Relaxed crystal structures

KInSe2 (R-3m), relaxed in r2SCANh:
{"group": "R-3m", "cell": {"a": 4.064, "c": 22.792}, "sites": [["K", "3a", 0, 0, 0], ["In", "3b", 0, 0, 0.5], ["Se", "6c", 0, 0, 0.2325]]}

RbInSe2 (C2/c), relaxed in r2SCANh:
{"group": "C2/c", "cell": {"a": 9.166, "b": 10.798, "c": 6.838, "beta": 122.9}, "sites": [["Rb", "4e", 0, 0.3791, 0.25], ["In", "4e", 0, 0.9869, 0.25], ["Se", "8f", 0.1897, 0.1212, 0.1518]]}

FrInSe2 (C2/c), relaxed in r2SCANh:
{"group": "C2/c", "cell": {"a": 8.207, "b": 12.786, "c": 6.645, "beta": 114.71}, "sites": [["Fr", "4e", 0, 0.3601, 0.25], ["In", "4e", 0, 0.9936, 0.25], ["Se", "8f", 0.193, 0.1083, 0.1089]]}

CsInSe2 (Immm), relaxed in r2SCANh:
{"group": "Immm", "cell": {"a": 7.653, "b": 12.489, "c": 6.586}, "sites": [["Cs", "4g", 0, 0.3069, 0], ["In", "4i", 0, 0, 0.2486], ["Se", "4e", 0.2614, 0, 0], ["Se", "4h", 0, 0.1611, 0.5]]}

CsInSe2 (I4/mcm), relaxed in r2SCANh:
{"group": "I4/mcm", "cell": {"a": 8.709, "c": 7.137}, "sites": [["Cs", "4a", 0, 0, 0.25], ["In", "4b", 0, 0.5, 0.25], ["Se", "8h", 0.1563, 0.6563, 0]]}
